Relaxed surfaces of CaAl2O4 (Fd-3m)

Miller indices refer to the conventional cell with roughly a = 8.5 Å. A slab's termination, or an adsorbate's site, needn't be the most stable one. Unless it was free, the lattice is the bulk crystal's, which may come from another functional.

A (100) slab (24 Al, 12 Ca and 48 O atoms), relaxed in r2SCAN:
84
Lattice="8.445 0 0 0 8.445 0 0 0 27.6875" pbc="T T F"
Ca 1.45 7.782 7.499
O 3.542 4.933 7.734
O 1.351 1.461 7.866
O 3.511 7.931 8.138
O 0.372 3.853 8.378
Al 8.416 2.151 8.637
Al 2.06 4.449 8.553
Al 4.099 6.37 8.575
O 6.593 1.746 8.69
O 5.801 6.855 8.829
O 8.224 8.022 8.968
Al 6.55 8.43 9.011
O 1.556 6.06 9.054
Ca 3.128 1.343 9.219
Ca 7.625 5.538 9.264
O 2.695 3.574 9.977
O 3.775 5.884 10.406
O 8.371 1.912 10.49
Al 6.423 2.147 10.706
Al 4.316 4.014 10.701
O 6.202 4.119 10.659
Al 1.992 6.568 10.707
O 6.602 0.252 10.822
O 4.576 2.096 10.828
Al 0.069 8.423 10.81
O 2.022 8.386 10.84
O 0.094 6.48 11.066
Ca 5.2 7.205 11.526
Ca 1.216 3.233 11.615
O 4.395 4.002 12.521
O 6.291 2.416 12.59
O 2.05 6.499 12.585
Al 4.34 2.047 12.75
O 0.317 8.311 12.717
Al 2.219 0.036 12.804
Al 6.4 4.258 12.751
O 2.402 1.947 12.925
O 8.338 4.39 12.932
Al 0.015 6.353 12.858
O 4.208 0.124 12.96
O 6.47 6.16 12.967
Ca 7.354 1.046 13.827
Ca 3.281 5.268 13.827
O 2.402 0.144 14.73
O 4.208 1.968 14.695
O 6.47 4.376 14.687
O 8.338 6.146 14.722
Al 0.015 4.183 14.796
Al 4.34 0.045 14.905
Al 2.219 2.056 14.851
O 0.317 2.225 14.937
Al 6.4 6.278 14.903
O 2.05 4.037 15.069
O 4.395 6.534 15.133
O 6.291 8.12 15.065
Ca 1.216 7.303 16.039
Ca 5.2 3.331 16.128
O 0.094 4.056 16.589
O 6.602 1.839 16.832
Al 0.069 2.114 16.845
O 2.022 2.15 16.814
O 4.576 8.44 16.826
Al 1.992 3.968 16.947
Al 6.423 8.389 16.948
O 6.202 6.417 16.996
Al 4.316 6.522 16.953
O 8.371 0.179 17.165
O 3.775 4.652 17.249
O 2.695 6.962 17.677
Ca 3.128 0.748 18.436
Ca 7.625 4.999 18.39
Al 6.55 2.106 18.643
O 1.556 4.477 18.6
O 8.224 2.514 18.686
O 5.801 3.681 18.826
O 6.593 0.345 18.965
Al 8.416 8.385 19.017
Al 4.099 4.166 19.08
Al 2.06 6.087 19.101
O 0.372 6.683 19.277
O 3.511 2.605 19.516
O 1.351 0.63 19.788
O 3.542 5.603 19.921
Ca 1.45 2.754 20.156

A (100) slab (24 Al, 12 Ca and 48 O atoms), relaxed in r2SCAN with the first 28 atoms held:
84
Lattice="5.9715 0 0 0 11.943 0 0 0 26.8041" pbc="T T F"
Ca 2.986 1.493 11.732
Ca 2.986 7.464 11.732
O 0 3.229 12.616
O 0 5.728 12.616
O 0 9.201 12.616
O 0 11.699 12.616
Al 1.493 4.479 12.788
Al 4.479 4.479 12.788
Al 1.493 10.45 12.788
Al 4.479 10.45 12.788
O 2.986 3.229 12.96
O 2.986 5.728 12.96
O 2.986 9.201 12.96
O 2.986 11.699 12.96
Ca 0 1.493 13.844
Ca 0 7.464 13.844
O 1.736 4.479 14.727
O 4.235 4.479 14.727
O 1.736 10.45 14.727
O 4.235 10.45 14.727
Al 2.986 0 14.899
Al 2.986 2.986 14.899
Al 2.986 5.972 14.899
Al 2.986 8.957 14.899
O 1.736 1.493 15.072
O 4.235 1.493 15.072
O 1.736 7.464 15.072
O 4.235 7.464 15.072
Ca 0.713 4.052 7.26
Ca 0.713 10.023 7.26
O 5.692 2.147 7.812
O 5.692 8.119 7.812
O 2.443 2.773 8.113
O 2.443 8.744 8.113
O 2.911 0.386 8.383
Al 4.031 1.756 8.441
O 2.911 6.357 8.383
Al 4.031 7.727 8.441
Al 1.254 1.268 8.559
Al 1.254 7.239 8.559
O 0.335 5.65 8.773
O 0.335 11.621 8.773
Ca 3.083 4.447 9.469
Ca 3.083 10.418 9.469
O 4.425 2.153 10.145
O 4.425 8.124 10.145
O 0.979 1.501 10.441
O 0.979 7.472 10.441
Al 0.181 5.738 10.641
Al 0.181 11.709 10.641
Al 5.888 3.023 10.836
O 4.741 4.615 10.841
Al 5.888 8.995 10.836
O 4.741 10.587 10.841
O 1.354 4.333 10.859
O 1.354 10.305 10.859
Ca 0 4.481 16.015
Ca 0 10.453 16.015
O 2.986 0.185 16.826
O 2.986 2.801 16.826
O 2.986 6.157 16.826
O 2.986 8.773 16.826
O 0 0.297 17.06
Al 1.543 1.494 17.056
Al 4.428 1.494 17.056
O 0 2.693 17.059
O 0 6.269 17.06
Al 1.543 7.466 17.056
Al 4.428 7.466 17.056
O 0 8.664 17.059
Ca 2.985 4.479 18.38
Ca 2.985 10.45 18.38
Al 0 0.058 18.895
O 1.256 1.495 18.924
O 4.715 1.495 18.924
Al 0 2.932 18.894
Al 0 6.03 18.895
O 1.256 7.467 18.924
O 4.715 7.467 18.924
Al 0 8.904 18.894
O 1.067 4.481 19.169
O 4.904 4.481 19.167
O 1.067 10.452 19.169
O 4.904 10.452 19.167
